Relaxed structures from a DFT study of a Si dangling bond (backed by two Si and one O) near the interface of Al2O3 on Si(001)

They can include metastable forms and reference structures, such as a clean host or a free molecule. Learned potentials proposed many of the starting structures, and made any amorphous part.

A reaction's end (Al54H5O94Si104, net moment 1 μB), relaxed in r2SCAN:
257
Lattice="10.8885 0 0 0 10.8885 0 0.0498 0.3116 31.9149" pbc="T T T"
O 1.327 4.268 0.076
O 4.005 7.047 0.12
Si 0.149 5.317 0.526
Si 5.113 5.903 0.517
Si 6.029 10.383 0.506
Si 8.318 2.585 0.562
Si 7.755 8.727 0.628
Si 10.672 0.44 0.686
Si 3.017 8.208 0.733
Si 1.493 1.631 1.774
Si 1.351 6.933 1.811
Si 6.794 6.963 1.841
Si 6.86 1.306 1.853
Si 9.514 4.174 1.877
Si 9.494 9.681 1.878
Si 4.15 4.303 1.959
Si 4.31 9.649 1.984
Si 2.84 0.196 3.133
Si 5.519 2.817 3.15
Si 0.053 2.867 3.227
Si 8.184 5.592 3.176
Si 0.036 8.311 3.174
Si 8.219 0.119 3.346
Si 2.7 5.6 3.255
Si 5.547 8.263 3.369
Si 6.854 4.209 4.546
Si 1.43 9.706 4.498
Si 4.143 1.524 4.573
Si 9.614 1.506 4.622
Si 1.383 4.23 4.62
Si 4.104 6.925 4.629
Si 9.555 6.958 4.559
Si 6.885 9.635 4.705
Si 0.087 0.13 5.937
Si 2.771 2.866 5.949
Si 8.229 2.882 5.944
Si 5.486 5.552 5.938
Si 2.756 8.34 5.926
Si 5.487 0.155 5.97
Si 0.029 5.608 5.952
Si 8.249 8.28 6.014
Si 1.419 1.495 7.321
Si 6.867 1.519 7.32
Si 4.131 4.22 7.312
Si 9.572 4.241 7.325
Si 6.846 6.915 7.326
Si 1.408 6.975 7.307
Si 4.118 9.672 7.319
Si 9.62 9.673 7.322
Si 2.765 0.133 8.692
Si 8.244 0.147 8.671
Si 0.044 2.861 8.676
Si 5.494 2.881 8.675
Si 2.782 5.599 8.66
Si 8.216 5.583 8.7
Si 0.068 8.327 8.692
Si 5.488 8.303 8.673
Si 4.136 1.507 10.017
Si 1.412 4.236 10.016
Si 9.577 6.981 10.034
Si 6.876 9.668 10.023
Si 9.579 1.506 10.075
Si 6.857 4.225 10.058
Si 4.141 6.939 10.056
Si 1.405 9.673 10.083
Si 5.533 0.177 11.355
Si 2.759 2.851 11.368
Si 8.187 2.856 11.434
Si 0.053 5.616 11.361
Si 5.544 5.611 11.431
Si 2.771 8.293 11.415
Si 8.222 8.321 11.425
Si 0.039 0.14 11.464
Si 4.171 4.177 12.688
Si 9.55 4.293 12.704
Si 4.194 9.688 12.668
Si 1.416 1.523 12.796
Si 6.84 1.483 12.833
Si 1.389 6.934 12.779
Si 6.913 6.968 12.846
Si 9.53 9.682 12.846
Si 2.832 5.52 14.007
Si 10.855 2.944 14.053
Si 5.54 8.424 14.1
Si 2.865 10.996 14.056
Si 5.459 2.864 14.165
Si 8.283 5.574 14.226
Si 10.887 8.279 14.166
Si 8.16 0.149 14.277
Si 4.16 6.975 15.26
Si 1.451 4.195 15.367
Si 1.446 9.68 15.369
Si 9.509 1.662 15.522
Si 6.836 4.199 15.538
Si 4.107 1.477 15.561
Si 9.605 6.946 15.688
Si 6.774 9.687 15.723
Si 0.469 0.609 16.421
Si 2.168 2.289 16.579
Si 5.696 5.908 16.65
Si 2.684 8.143 16.619
Si 0.527 5.812 16.761
Si 7.966 2.736 17.049
Si 7.981 8.105 17.036
Si 5.598 0.439 17.103
O 1.583 7.023 17.167
O 6.857 6.909 17.3
O 6.976 1.389 17.519
H 0.154 0.322 17.849
H 4.898 5.363 17.765
O 3.609 8.723 17.798
O 2.209 2.366 18.243
O 0.438 5.048 18.21
O 8.53 8.76 18.404
O 8.301 3.359 18.479
O 5.193 0.393 18.741
Al 1.625 0.866 19.294
Al 1.074 3.641 19.253
O 1.52 10.041 19.283
Al 7.035 0.901 19.416
Al 3.751 8.28 19.46
O 8.798 0.626 19.615
O 2.513 4.689 19.598
O 5.454 7.634 19.608
O 0.355 2.066 19.688
O 5.43 4.718 19.831
Al 1.176 6.064 19.756
O 7.938 5.629 19.868
Al 8.664 9.649 19.938
Al 6.275 6.172 20.045
O 2.267 7.488 20.011
O 10.708 7.225 20.1
Al 7.651 3.792 20.152
O 6.599 2.312 20.323
O 6.923 10.177 20.315
Al 4.443 0.223 20.428
Al 0.879 8.798 20.363
O 2.894 1.058 20.532
Al 9.851 1.613 20.643
Al 3.917 4.448 20.58
O 0.29 4.693 20.581
Al 9.14 6.646 20.711
O 4.298 9.414 20.71
O 10.192 9.65 20.813
Al 6.041 8.731 20.98
O 8.1 8.124 21.095
O 9.087 3.144 21.177
O 4.147 3.048 21.62
O 6.121 6.632 21.8
O 5.248 0.746 21.928
O 3.427 5.51 22.02
O 10.649 0.953 22.058
Al 2.829 1.929 22.075
Al 5.862 2.519 22.068
O 6.942 4.074 22.059
O 1.406 9.238 22.12
Al 10.457 4.451 22.155
O 9.102 5.703 22.24
O 1.543 3.14 22.395
Al 10.671 10.056 22.525
O 6.24 9.159 22.747
Al 4.668 6.485 22.771
O 7.373 1.694 22.929
Al 8.23 8.467 22.895
Al 6.688 10.952 22.923
Al 8.344 3.135 22.98
Al 2.185 4.671 22.992
O 0.735 5.635 23.055
Al 7.237 5.591 23.105
O 10.02 8.325 23.187
O 4 7.987 23.273
O 8.377 10.241 23.264
O 2.217 0.937 23.38
Al 2.449 8.802 23.426
Al 0.455 1.825 23.542
O 10.092 3.185 23.465
O 5.262 2.752 23.957
O 5.495 5.584 24.012
Al 0.038 7.015 23.96
O 7.677 7.167 23.959
O 7.968 4.363 24.309
Al 5.002 9.202 24.282
O 10.79 10.84 24.257
O 2.969 4.188 24.474
O 5.748 10.853 24.509
O 1.483 7.873 24.589
Al 4.74 4.22 24.722
O 3.233 9.794 24.733
Al 9.174 10.502 24.848
Al 2.186 0.473 25.137
Al 5.101 1.453 25.099
O 1.074 2.074 25.349
O 10.293 6.158 25.367
Al 8.897 5.072 25.585
Al 7.428 7.699 25.648
O 5.735 8.308 25.642
O 8.602 9.054 25.703
O 3.483 1.631 25.775
Al 2.357 3.173 25.914
O 8.597 0.627 26.186
Al 2.016 8.453 26.219
O 7.746 6.108 26.428
O 5.938 2.056 26.534
O 4.443 4.292 26.507
O 1.489 10.242 26.481
O 1.862 4.849 26.702
O 3.487 7.438 26.739
O 9.882 4.24 26.82
Al 0.273 5.752 26.955
Al 3.432 5.716 27.103
Al 7.383 1.37 27.175
O 0.825 7.516 27.195
Al 5.207 8.1 27.403
Al 8.288 9.754 27.366
Al 4.74 2.805 27.695
O 7.277 8.293 27.662
Al 0.491 10.922 27.799
O 2.771 2.85 27.998
Al 9.67 3.01 28.01
O 9.996 9.768 27.961
Al 7.625 6.594 28.15
O 7.967 2.649 28.183
O 5.657 6.512 28.204
O 7.12 10.874 28.219
O 10.658 1.585 28.387
O 4.738 9.364 28.437
O 9.445 6.915 28.519
Al 10.666 8.158 28.486
O 4.57 1.267 28.678
O 0.481 5.243 28.727
Al 1.915 4.257 28.84
O 3.323 5.352 28.878
O 5.597 3.769 28.965
O 1.841 11.016 29.006
Al 5.536 10.707 29.112
Al 2.913 1.503 29.275
O 7.943 5.246 29.28
Al 5.02 5.404 29.415
Al 7.29 3.645 29.534
Al 9.779 5.445 29.642
O 9.82 3.544 29.709
O 0.599 8.61 29.878
Al 10.738 2.092 30.218
O 1.525 2.899 30.17
Al 1.408 9.977 30.405
O 5.69 10.943 30.858
O 0.322 0.431 31.02
O 5.601 5.617 31.007
O 3.229 1.592 31.055
O 7.483 3.169 31.169
O 10.191 6.087 31.192
H 8.213 8.673 31.152
H 4.088 1.247 31.345
H 3.573 3.909 31.373
O 2.59 9.584 31.546
Si 2.326 3.207 31.761
O 9.734 1.986 31.895

A reaction's end (Al54H5O94Si104, net moment 1 μB), relaxed in r2SCAN:
257
Lattice="10.8885 0 0 0 10.8885 0 0.0498 0.3116 31.9149" pbc="T T T"
O 4.059 7.097 0.108
H 2.545 0.639 0.473
Si 8.336 2.576 0.531
Si 2.655 3.322 0.534
Si 0.24 5.332 0.485
Si 5.143 5.939 0.525
Si 6.001 10.418 0.492
Si 10.653 0.408 0.633
Si 7.753 8.773 0.626
Si 3.047 8.249 0.7
Si 1.708 1.38 1.539
Si 6.858 1.33 1.841
Si 9.588 4.152 1.826
Si 1.383 6.97 1.798
Si 6.843 6.976 1.823
Si 9.487 9.696 1.9
Si 4.14 4.367 1.977
Si 4.32 9.661 2.006
Si 5.521 2.838 3.147
Si 8.237 5.582 3.141
Si 2.866 0.163 3.227
Si 0.045 8.321 3.171
Si 0.022 2.846 3.263
Si 2.705 5.655 3.292
Si 8.198 0.132 3.351
Si 5.56 8.246 3.358
Si 6.878 4.215 4.525
Si 1.428 9.688 4.538
Si 4.165 1.541 4.598
Si 9.595 1.495 4.646
Si 1.392 4.216 4.604
Si 9.575 6.952 4.551
Si 4.116 6.947 4.658
Si 6.88 9.63 4.702
Si 0.036 5.597 5.95
Si 5.505 5.553 5.936
Si 0.08 0.125 5.955
Si 5.497 0.153 5.984
Si 2.778 2.872 5.959
Si 8.217 2.888 5.956
Si 2.763 8.339 5.961
Si 8.256 8.276 6.004
Si 1.422 1.496 7.325
Si 6.869 1.515 7.336
Si 4.144 4.223 7.314
Si 9.574 4.239 7.327
Si 6.856 6.916 7.327
Si 1.413 6.96 7.319
Si 4.121 9.68 7.338
Si 9.617 9.664 7.331
Si 2.763 0.136 8.704
Si 8.247 0.141 8.681
Si 0.044 2.858 8.68
Si 5.492 2.877 8.684
Si 2.791 5.592 8.67
Si 8.219 5.583 8.704
Si 0.068 8.317 8.697
Si 5.494 8.301 8.679
Si 4.133 1.506 10.029
Si 1.415 4.23 10.021
Si 9.578 6.977 10.042
Si 6.876 9.664 10.031
Si 9.581 1.501 10.081
Si 6.859 4.221 10.06
Si 4.146 6.937 10.061
Si 1.404 9.668 10.087
Si 5.53 0.172 11.361
Si 2.756 2.846 11.378
Si 8.185 2.85 11.437
Si 0.054 5.609 11.364
Si 5.544 5.605 11.436
Si 2.771 8.288 11.418
Si 8.221 8.315 11.432
Si 0.037 0.133 11.469
Si 4.169 4.172 12.692
Si 9.548 4.286 12.706
Si 4.19 9.682 12.673
Si 1.411 1.515 12.802
Si 6.837 1.477 12.837
Si 1.388 6.928 12.781
Si 6.911 6.961 12.85
Si 9.527 9.677 12.85
Si 2.827 5.513 14.01
Si 10.848 2.935 14.057
Si 5.535 8.416 14.103
Si 2.86 10.989 14.06
Si 5.454 2.856 14.169
Si 8.279 5.566 14.228
Si 10.883 8.271 14.167
Si 8.154 0.141 14.28
Si 4.154 6.967 15.262
Si 1.445 4.186 15.367
Si 1.44 9.672 15.369
Si 9.5 1.654 15.525
Si 6.832 4.19 15.54
Si 4.099 1.47 15.565
Si 9.599 6.94 15.687
Si 6.766 9.679 15.725
Si 0.46 0.599 16.42
Si 2.157 2.28 16.581
Si 2.676 8.135 16.618
Si 5.689 5.898 16.651
Si 0.519 5.803 16.759
Si 7.973 8.096 17.035
Si 5.585 0.429 17.106
Si 7.954 2.723 17.053
O 1.575 7.014 17.159
O 6.852 6.9 17.294
O 6.961 1.379 17.519
H 0.141 0.307 17.846
H 4.895 5.35 17.767
O 3.599 8.716 17.798
O 2.193 2.355 18.243
O 0.428 5.038 18.204
O 8.521 8.75 18.4
O 8.288 3.347 18.482
O 5.178 0.379 18.741
Al 1.609 0.855 19.295
Al 1.05 3.63 19.256
O 1.503 10.03 19.279
Al 7.017 0.885 19.422
Al 3.737 8.266 19.459
O 8.778 0.61 19.612
O 2.491 4.671 19.605
O 5.439 7.619 19.603
O 0.335 2.052 19.683
O 5.408 4.704 19.83
Al 1.159 6.052 19.759
O 7.92 5.613 19.869
Al 8.646 9.633 19.94
Al 6.257 6.156 20.045
O 2.251 7.476 20.003
O 10.692 7.214 20.097
Al 7.635 3.776 20.157
O 6.578 2.298 20.322
O 6.904 10.158 20.313
Al 4.426 0.208 20.433
Al 0.861 8.787 20.359
O 2.88 1.051 20.529
Al 9.83 1.597 20.64
Al 3.899 4.431 20.586
O 0.257 4.687 20.572
Al 9.127 6.625 20.713
O 4.281 9.398 20.71
O 10.175 9.636 20.808
Al 6.025 8.711 20.983
O 8.085 8.107 21.094
O 9.071 3.129 21.174
O 4.13 3.036 21.638
O 6.104 6.622 21.795
O 5.233 0.73 21.93
O 3.406 5.503 22.012
O 10.624 0.934 22.053
Al 2.796 1.924 22.072
Al 5.847 2.501 22.077
O 6.926 4.058 22.058
O 1.386 9.224 22.115
Al 10.45 4.428 22.157
O 9.088 5.685 22.242
O 1.506 3.135 22.367
Al 10.646 10.038 22.523
O 6.221 9.143 22.748
Al 4.652 6.468 22.767
O 7.368 1.672 22.916
Al 8.212 8.446 22.896
Al 6.67 10.936 22.925
Al 8.327 3.121 22.981
Al 2.175 4.65 22.989
O 0.722 5.612 23.061
Al 7.22 5.575 23.107
O 10.003 8.308 23.182
O 3.985 7.968 23.273
O 8.357 10.221 23.254
O 2.179 0.922 23.364
Al 2.434 8.781 23.416
Al 0.42 1.802 23.541
O 10.069 3.167 23.464
O 5.29 2.726 23.981
O 5.483 5.564 23.999
Al 10.908 6.996 23.957
O 7.656 7.149 23.962
O 7.948 4.348 24.313
Al 4.985 9.184 24.286
O 10.752 10.829 24.254
O 2.991 4.103 24.423
O 5.736 10.835 24.515
O 1.469 7.853 24.577
Al 4.744 4.199 24.724
O 3.214 9.778 24.721
Al 9.136 10.486 24.842
Al 2.158 0.458 25.119
Al 5.066 1.426 25.111
O 1.038 2.058 25.334
O 10.245 6.168 25.362
Al 8.867 5.073 25.59
Al 7.403 7.682 25.652
O 5.714 8.293 25.653
O 8.562 9.046 25.7
O 3.444 1.596 25.755
Al 2.308 3.18 25.893
O 8.548 0.607 26.186
Al 2.007 8.43 26.205
O 7.704 6.092 26.441
O 1.452 10.214 26.45
O 4.453 4.327 26.502
O 1.832 4.922 26.503
O 5.863 2.016 26.582
O 9.87 4.233 26.806
O 3.474 7.427 26.757
Al 0.277 5.725 26.924
Al 3.346 5.694 27.077
Al 7.345 1.368 27.176
O 0.816 7.499 27.18
Al 5.176 8.098 27.416
Al 8.238 9.758 27.365
Al 4.698 2.847 27.704
O 7.269 8.289 27.683
Al 0.427 10.867 27.749
O 2.723 2.921 27.848
Al 9.668 2.977 27.968
O 9.953 9.718 27.953
O 7.953 2.664 28.145
Al 7.613 6.588 28.165
O 7.058 10.887 28.225
O 10.575 1.504 28.318
O 5.665 6.547 28.271
O 4.686 9.412 28.383
O 9.458 6.851 28.48
Al 10.646 8.118 28.459
O 0.527 5.179 28.698
O 4.428 1.335 28.791
O 3.301 5.318 28.865
O 5.605 3.779 28.958
Al 1.923 4.188 29.046
O 1.796 10.959 28.962
Al 2.709 1.567 29.081
Al 5.451 10.744 29.117
O 7.951 5.243 29.308
Al 4.997 5.404 29.412
Al 7.301 3.642 29.51
Al 9.807 5.397 29.6
O 9.833 3.498 29.676
O 0.573 8.53 29.868
O 1.527 2.651 29.971
Al 10.752 2.022 30.154
Al 1.37 9.913 30.361
O 5.704 10.906 30.841
O 0.245 0.336 30.969
O 5.539 5.544 31.036
O 3.651 3.202 31.121
O 10.266 6.03 31.147
O 7.473 3.15 31.151
H 8.235 8.712 31.16
H 4.602 3.308 31.262
O 2.605 9.567 31.467
O 9.736 1.963 31.868
O 1.562 4.676 31.858

A reaction's end (Al54H5O94Si104, net moment 1 μB), relaxed in r2SCAN:
257
Lattice="10.8885 0 0 0 10.8885 0 0.0498 0.3116 31.9149" pbc="T T T"
O 1.547 4.261 0.041
O 4.062 7.08 0.052
Si 8.37 2.573 0.531
Si 0.279 5.299 0.53
Si 6.009 10.456 0.506
Si 5.051 5.884 0.589
Si 7.732 8.776 0.605
Si 10.675 0.425 0.66
Si 3.071 8.251 0.685
Si 2.584 3.262 0.843
Si 9.591 4.15 1.845
Si 1.406 6.975 1.802
Si 6.823 6.951 1.792
Si 6.889 1.348 1.852
Si 1.455 1.5 1.91
Si 9.491 9.697 1.872
Si 4.33 9.664 1.992
Si 4.105 4.389 2.144
Si 8.231 5.582 3.131
Si 2.867 0.144 3.22
Si 5.529 2.824 3.188
Si 0.035 8.312 3.157
Si 8.222 0.13 3.346
Si 0.037 2.844 3.281
Si 2.671 5.713 3.384
Si 5.56 8.243 3.35
Si 6.884 4.221 4.544
Si 1.424 9.673 4.54
Si 4.156 1.525 4.617
Si 9.567 6.951 4.555
Si 9.592 1.497 4.67
Si 1.369 4.235 4.661
Si 4.127 6.98 4.704
Si 6.888 9.631 4.699
Si 0.082 0.125 5.961
Si 5.491 0.145 5.991
Si 2.779 2.867 5.974
Si 8.222 2.885 5.971
Si 5.508 5.558 5.951
Si 10.897 5.61 5.981
Si 8.257 8.273 6.006
Si 2.755 8.352 5.989
Si 1.418 1.496 7.335
Si 6.864 1.514 7.338
Si 4.145 4.221 7.322
Si 6.858 6.92 7.337
Si 1.405 6.962 7.333
Si 9.616 9.663 7.333
Si 9.564 4.239 7.352
Si 4.116 9.689 7.356
Si 2.761 0.145 8.717
Si 8.246 0.141 8.681
Si 0.038 2.853 8.689
Si 5.489 2.873 8.689
Si 2.787 5.589 8.674
Si 8.212 5.585 8.719
Si 0.063 8.318 8.706
Si 5.488 8.299 8.685
Si 4.13 1.511 10.041
Si 1.411 4.227 10.029
Si 6.873 9.664 10.035
Si 9.576 1.498 10.091
Si 6.852 4.22 10.07
Si 4.14 6.934 10.068
Si 9.574 6.978 10.053
Si 1.4 9.67 10.096
Si 5.528 0.171 11.364
Si 2.751 2.846 11.386
Si 8.182 2.848 11.441
Si 0.051 5.607 11.369
Si 5.537 5.603 11.441
Si 2.765 8.286 11.421
Si 8.215 8.316 11.436
Si 0.032 0.131 11.476
Si 4.164 4.172 12.698
Si 9.544 4.285 12.71
Si 4.187 9.681 12.673
Si 1.407 1.514 12.807
Si 6.834 1.475 12.84
Si 1.383 6.927 12.784
Si 6.906 6.959 12.852
Si 9.522 9.674 12.855
Si 2.823 5.514 14.013
Si 10.844 2.935 14.061
Si 5.529 8.413 14.104
Si 2.856 10.983 14.062
Si 5.45 2.853 14.17
Si 8.274 5.565 14.231
Si 10.876 8.267 14.172
Si 8.152 0.14 14.284
Si 4.148 6.968 15.267
Si 1.442 4.187 15.371
Si 1.435 9.667 15.373
Si 9.498 1.653 15.531
Si 6.825 4.189 15.54
Si 4.098 1.465 15.563
Si 9.594 6.936 15.695
Si 6.764 9.672 15.724
Si 0.463 0.601 16.42
Si 2.159 2.28 16.574
Si 2.668 8.132 16.623
Si 5.682 5.895 16.651
Si 0.516 5.799 16.765
Si 7.949 2.724 17.048
Si 7.965 8.09 17.041
Si 5.586 0.42 17.098
O 1.572 7.009 17.181
O 6.843 6.892 17.314
O 6.957 1.377 17.52
H 4.883 5.352 17.767
O 3.591 8.72 17.802
H 0.156 0.318 17.853
O 2.195 2.353 18.242
O 0.424 5.032 18.215
O 8.503 8.744 18.415
O 8.274 3.343 18.484
O 5.188 0.366 18.742
Al 1.07 3.622 19.247
Al 1.608 0.849 19.281
O 1.504 10.023 19.29
Al 7.015 0.886 19.41
Al 3.729 8.271 19.46
O 8.777 0.609 19.608
O 2.512 4.671 19.583
O 5.432 7.623 19.603
O 0.342 2.052 19.688
Al 1.167 6.046 19.745
O 5.44 4.691 19.833
O 7.926 5.618 19.864
Al 8.642 9.639 19.942
Al 6.264 6.164 20.021
O 2.252 7.471 20.013
Al 7.615 3.781 20.145
O 10.694 7.203 20.097
O 6.576 2.289 20.328
O 6.903 10.171 20.343
Al 4.434 0.201 20.424
Al 0.859 8.776 20.358
O 2.889 1.046 20.512
Al 9.825 1.607 20.628
Al 3.914 4.424 20.567
O 0.3 4.675 20.589
Al 9.121 6.639 20.704
O 4.28 9.395 20.719
O 10.171 9.625 20.81
Al 6.024 8.709 20.984
O 8.078 8.111 21.098
O 9.065 3.14 21.166
O 4.134 3.036 21.631
O 6.109 6.618 21.783
O 5.215 0.73 21.94
O 10.606 0.931 22.048
O 3.409 5.495 21.996
Al 2.821 1.897 22.063
Al 5.848 2.496 22.07
O 6.925 4.055 22.064
Al 10.428 4.439 22.143
O 1.381 9.208 22.118
O 9.082 5.699 22.238
O 1.527 3.1 22.386
Al 10.647 10.034 22.518
Al 4.653 6.465 22.746
O 6.216 9.131 22.756
O 7.364 1.666 22.918
Al 8.206 8.443 22.899
Al 6.664 10.928 22.916
Al 8.321 3.118 22.976
Al 2.173 4.639 22.964
O 0.718 5.597 23.066
Al 7.221 5.578 23.097
O 9.996 8.306 23.186
O 2.185 0.882 23.34
O 3.986 7.959 23.276
O 8.348 10.215 23.267
O 10.066 3.174 23.448
Al 2.43 8.764 23.413
Al 0.428 1.817 23.501
Al 10.904 6.99 23.947
O 5.29 2.727 23.975
O 5.485 5.574 23.988
O 7.653 7.147 23.973
O 10.758 10.813 24.25
O 7.945 4.352 24.317
Al 4.985 9.169 24.293
O 2.998 4.119 24.415
O 5.729 10.824 24.514
O 1.47 7.831 24.577
Al 4.753 4.206 24.704
O 3.198 9.743 24.749
Al 9.143 10.474 24.844
Al 2.136 0.444 25.09
Al 5.064 1.419 25.093
O 1.031 2.06 25.291
O 10.232 6.181 25.361
Al 8.857 5.078 25.596
O 3.438 1.578 25.717
Al 7.402 7.681 25.659
O 5.715 8.295 25.677
O 8.562 9.041 25.718
Al 2.298 3.172 25.838
O 8.559 0.595 26.201
Al 2.017 8.449 26.189
O 1.429 10.223 26.435
O 4.489 4.358 26.488
O 1.836 4.934 26.494
O 7.705 6.101 26.474
O 5.87 2.018 26.566
O 9.876 4.239 26.801
O 3.486 7.444 26.784
Al 0.279 5.752 26.9
Al 3.356 5.706 27.04
Al 7.355 1.379 27.173
O 0.815 7.524 27.179
Al 8.233 9.769 27.374
Al 5.197 8.129 27.455
O 2.7 2.913 27.732
Al 4.72 2.877 27.665
O 7.261 8.307 27.707
Al 0.407 10.856 27.74
Al 9.696 2.981 27.968
O 9.94 9.722 27.976
O 7.979 2.672 28.14
Al 7.63 6.61 28.199
O 7.054 10.914 28.242
O 10.629 1.524 28.323
O 5.685 6.588 28.364
O 4.696 9.446 28.419
O 9.458 6.874 28.524
Al 10.658 8.13 28.481
O 0.532 5.212 28.667
O 4.41 1.381 28.773
O 3.317 5.273 28.826
Al 2.674 1.542 28.919
O 5.627 3.781 28.939
Al 1.91 4.184 28.912
O 1.799 10.93 28.92
Al 5.451 10.792 29.141
O 7.953 5.255 29.349
Al 4.992 5.388 29.404
Al 7.325 3.638 29.508
Al 9.834 5.407 29.617
O 9.896 3.516 29.663
O 1.646 2.676 29.924
O 0.583 8.561 29.887
Al 10.835 2.062 30.178
Al 1.411 9.931 30.37
O 5.641 11.063 30.87
O 0.386 0.407 31.009
O 7.509 3.143 31.138
O 5.252 5.269 31.129
O 10.364 6 31.149
H 8.2 8.726 31.127
O 3.883 3.146 31.434
H 4.572 3.938 31.353
H 4.375 2.304 31.489
O 2.665 9.61 31.46
O 9.782 1.978 31.827
